Relaxed crystal structures

Cs2NaGdCl6 (Fm-3m), relaxed in r2SCAN+rVV10:
{"group": "Fm-3m", "cell": {"a": 10.693}, "sites": [["Cs", "8c", 0.25, 0.25, 0.25], ["Na", "4a", 0, 0, 0], ["Gd", "4b", 0.5, 0.5, 0.5], ["Cl", "24e", 0.2525, 0, 0]]}

Cs2LiYCl6 (Fm-3m), relaxed in r2SCAN+rVV10:
{"group": "Fm-3m", "cell": {"a": 10.386}, "sites": [["Cs", "8c", 0.25, 0.25, 0.25], ["Li", "4a", 0, 0, 0], ["Y", "4b", 0.5, 0.5, 0.5], ["Cl", "24e", 0.2474, 0, 0]]}

Cs2CaMgCl6 (Fm-3m), relaxed in r2SCAN+rVV10:
{"group": "Fm-3m", "cell": {"a": 10.389}, "sites": [["Cs", "8c", 0.25, 0.25, 0.25], ["Mg", "4a", 0, 0, 0], ["Ca", "4b", 0.5, 0.5, 0.5], ["Cl", "24e", 0.2406, 0, 0]]}

Cs2LiYCl6 (Fm-3m), relaxed in PBE0:
{"group": "Fm-3m", "cell": {"a": 10.542}, "sites": [["Cs", "8c", 0.25, 0.25, 0.25], ["Li", "4a", 0, 0, 0], ["Y", "4b", 0.5, 0.5, 0.5], ["Cl", "24e", 0.2503, 0, 0]]}

CsK2YCl6 (Fm-3m), relaxed in r2SCAN+rVV10:
{"group": "Fm-3m", "cell": {"a": 11.601}, "sites": [["K", "8c", 0.25, 0.25, 0.25], ["Cs", "4a", 0, 0, 0], ["Y", "4b", 0.5, 0.5, 0.5], ["Cl", "24e", 0.2748, 0, 0]]}

Cs2LiScCl6 (Fm-3m), relaxed in PBE0:
{"group": "Fm-3m", "cell": {"a": 10.327}, "sites": [["Cs", "8c", 0.25, 0.25, 0.25], ["Li", "4a", 0, 0, 0], ["Sc", "4b", 0.5, 0.5, 0.5], ["Cl", "24e", 0.258, 0, 0]]}

CsK2LaCl6 (Fm-3m), relaxed in r2SCAN+rVV10:
{"group": "Fm-3m", "cell": {"a": 11.93}, "sites": [["K", "8c", 0.25, 0.25, 0.25], ["Cs", "4a", 0, 0, 0], ["La", "4b", 0.5, 0.5, 0.5], ["Cl", "24e", 0.2688, 0, 0]]}
